Relaxed structures: P4/nmm NaMgAs(001) on Fd-3m ZnGa2O4(100)

2 cells of NaMgAs(001) on 1 of ZnGa2O4(100), with [1-10] along [011]; the film is strained by −4.7% and −4.7% in the plane and +2.8% along its normal. The learned potential PET-MAD placed the film on the substrate, for up to three pairs of terminations. DFT then relaxed up to 6 Å on each side of the interface, with the rest of the substrate held and the rest of the film rigid, and the same atoms of each slab alone.

The interface (12 As, 18 Ga, 12 Mg, 12 Na, 36 O and 9 Zn atoms), relaxed in r2SCAN+rVV10:
99
Lattice="5.8848 0 0 0 5.8848 0 0 0 53.76" pbc="T T F"
O 1.332 3.342 6.725
O 4.409 5.254 7.113
Ga 5.814 4.226 7.197
Zn 2.412 2.984 8.193
Ga 4.343 5.882 8.914
O 5.83 1.241 9.042
O 2.846 1.336 9.131
O 0.041 4.487 9.129
O 2.821 4.586 9.268
Ga 1.335 0.024 9.358
Zn 5.871 2.815 10.195
O 4.246 0.009 11.074
O 1.597 0.03 11.237
Ga 2.969 1.47 11.226
Ga 2.954 4.426 11.227
O 1.618 2.926 11.311
O 4.271 2.94 11.31
Zn 5.804 0 12.271
O 2.942 1.605 13.205
O 2.942 4.279 13.205
Ga 1.471 2.942 13.3
Ga 4.414 2.942 13.3
O 0 1.605 13.396
O 0 4.279 13.396
Zn 2.942 0 14.341
O 1.337 2.942 15.286
O 4.548 2.942 15.286
Ga 0 1.471 15.381
Ga 0 4.414 15.381
O 1.337 0 15.476
O 4.548 0 15.476
Zn 2.942 2.942 16.421
O 0 1.337 17.367
O 0 4.548 17.367
Ga 1.471 0 17.462
Ga 4.414 0 17.462
O 2.942 1.337 17.557
O 2.942 4.548 17.557
Zn 0 2.942 18.502
O 1.605 0 19.447
O 4.279 0 19.447
Ga 2.942 1.471 19.542
Ga 2.942 4.414 19.542
O 1.605 2.942 19.637
O 4.279 2.942 19.637
Zn 5.884 5.817 20.565
O 2.951 1.607 21.538
O 2.947 4.273 21.532
O 5.883 1.601 21.599
Ga 1.467 2.96 21.613
Ga 4.423 2.957 21.607
O 5.882 4.26 21.76
Zn 2.99 5.849 22.691
Ga 0.016 1.336 23.477
O 1.311 2.838 23.582
O 4.576 2.858 23.63
O 4.603 0.009 23.79
O 1.357 5.883 23.814
Ga 5.871 4.393 23.863
Zn 2.978 2.274 24.468
O 0.264 4.461 25.732
O 2.53 1.328 25.984
Ga 1.479 5.766 26.023
Na 4.418 5.678 27.027
Na 1.29 2.842 27.207
As 4.484 2.643 28.43
As 1.56 5.566 28.51
Mg 0.054 1.195 30.042
Mg 3.05 1.19 30.03
Mg 0.053 4.081 30.054
Mg 3.054 4.079 30.054
As 1.559 2.631 31.675
As 4.499 5.582 31.672
Na 4.501 2.634 32.712
Na 1.558 5.577 32.712
Na 1.559 2.636 34.678
Na 4.501 5.579 34.678
As 4.502 2.635 35.715
As 1.56 5.577 35.715
Mg 0.088 1.165 37.334
Mg 3.03 1.165 37.336
Mg 0.087 4.108 37.336
Mg 3.03 4.108 37.334
As 1.559 2.635 38.954
As 4.502 5.577 38.954
Na 4.501 2.634 39.991
Na 1.558 5.577 39.991
Na 1.559 2.636 41.958
Na 4.501 5.579 41.958
As 4.496 2.637 42.96
As 1.553 5.579 42.96
Mg 0.076 1.165 44.573
Mg 3.021 1.167 44.572
Mg 0.078 4.109 44.572
Mg 3.018 4.107 44.573
As 1.548 2.638 46.204
As 4.491 5.581 46.204
Na 4.492 2.641 47.155
Na 1.549 5.583 47.155

The strained slab of P4/nmm NaMgAs(001) alone (12 As, 12 Mg and 12 Na atoms), relaxed in r2SCAN+rVV10:
36
Lattice="5.8848 0 0 0 5.8848 0 0 0 33.6" pbc="T T F"
Na 1.575 2.633 6.928
Na 4.517 5.576 6.928
As 4.516 2.631 7.884
As 1.573 5.573 7.884
Mg 0.102 1.159 9.523
Mg 3.044 1.159 9.524
Mg 0.102 4.101 9.523
Mg 3.044 4.102 9.523
As 1.573 2.63 11.142
As 4.515 5.572 11.142
Na 4.515 2.629 12.171
Na 1.573 5.571 12.171
Na 1.573 2.631 14.138
Na 4.516 5.573 14.138
As 4.517 2.629 15.175
As 1.574 5.572 15.175
Mg 0.102 1.16 16.794
Mg 3.044 1.16 16.795
Mg 0.102 4.102 16.795
Mg 3.045 4.102 16.794
As 1.574 2.629 18.414
As 4.516 5.572 18.414
Na 4.515 2.629 19.451
Na 1.573 5.571 19.451
Na 1.573 2.631 21.417
Na 4.516 5.573 21.417
As 4.51 2.631 22.42
As 1.568 5.573 22.42
Mg 0.09 1.159 24.032
Mg 3.035 1.161 24.032
Mg 0.093 4.104 24.032
Mg 3.032 4.101 24.032
As 1.563 2.633 25.664
As 4.505 5.575 25.664
Na 4.506 2.635 26.615
Na 1.564 5.578 26.615

The interface (12 As, 18 Ga, 12 Mg, 12 Na, 36 O and 9 Zn atoms), relaxed in r2SCAN+rVV10:
99
Lattice="5.8848 0 0 0 5.8848 0 0 0 53.76" pbc="T T F"
O 1.43 2.676 6.783
O 4.224 3.878 6.803
Ga 5.842 3.439 7.146
Zn 2.922 2.997 7.839
O 5.827 1.24 8.941
O 0.058 4.543 8.892
Ga 1.42 0.058 9.144
O 2.95 1.308 9.065
O 2.896 4.616 9.147
Ga 4.431 5.833 9.089
Zn 0.006 2.873 10.07
O 4.273 5.873 11.049
O 1.605 0.027 11.077
Ga 2.963 1.48 11.102
Ga 2.927 4.418 11.12
O 1.61 2.937 11.199
O 4.279 2.945 11.196
Zn 5.872 0.001 12.185
O 2.942 1.605 13.097
O 2.942 4.279 13.097
Ga 1.471 2.942 13.192
Ga 4.414 2.942 13.192
O 0 1.605 13.287
O 0 4.279 13.287
Zn 2.942 0 14.232
O 1.337 2.942 15.177
O 4.548 2.942 15.177
Ga 0 1.471 15.272
Ga 0 4.414 15.272
O 1.337 0 15.367
O 4.548 0 15.367
Zn 2.942 2.942 16.313
O 0 1.337 17.258
O 0 4.548 17.258
Ga 1.471 0 17.353
Ga 4.414 0 17.353
O 2.942 1.337 17.448
O 2.942 4.548 17.448
Zn 0 2.942 18.393
O 1.605 0 19.339
O 4.279 0 19.339
Ga 2.942 1.471 19.434
Ga 2.942 4.414 19.434
O 1.605 2.942 19.529
O 4.279 2.942 19.529
Zn 0 0 20.435
O 2.94 1.594 21.445
O 2.939 4.291 21.445
O 0.015 1.61 21.543
Ga 1.487 2.942 21.511
Ga 4.404 2.942 21.495
O 0.015 4.275 21.543
Zn 2.956 0 22.695
Ga 5.858 1.426 23.466
O 1.259 2.942 23.508
O 4.598 2.942 23.476
Ga 5.858 4.459 23.466
O 4.641 0 23.65
O 1.277 -0.001 23.863
Zn 2.982 2.942 24.609
O 2.926 1.489 25.777
O 2.927 4.395 25.777
Ga 1.976 5.884 25.819
Na 4.486 5.884 26.958
Na 1.867 2.942 27.229
As 1.487 5.883 28.349
As 4.601 2.941 28.359
Mg 3.087 1.488 29.904
Mg 3.087 4.393 29.904
Mg 0.091 1.493 29.979
Mg 0.091 4.389 29.978
As 1.618 2.941 31.575
As 4.5 5.883 31.58
Na 4.528 2.94 32.611
Na 1.586 5.883 32.611
Na 4.529 0 34.578
Na 1.586 2.942 34.578
As 4.53 2.941 35.614
As 1.587 5.883 35.614
Mg 0.116 1.471 37.234
Mg 3.058 1.471 37.235
Mg 0.115 4.414 37.235
Mg 3.058 4.414 37.234
As 1.587 2.941 38.854
As 4.529 5.883 38.854
Na 4.528 2.94 39.89
Na 1.586 5.883 39.89
Na 4.529 0 41.857
Na 1.586 2.942 41.857
As 1.581 0 42.859
As 4.523 2.942 42.859
Mg 0.103 1.471 44.472
Mg 3.048 1.473 44.472
Mg 0.106 4.415 44.472
Mg 3.046 4.413 44.472
As 4.519 0.002 46.103
As 1.576 2.944 46.103
Na 1.577 0.005 47.055
Na 4.519 2.947 47.055
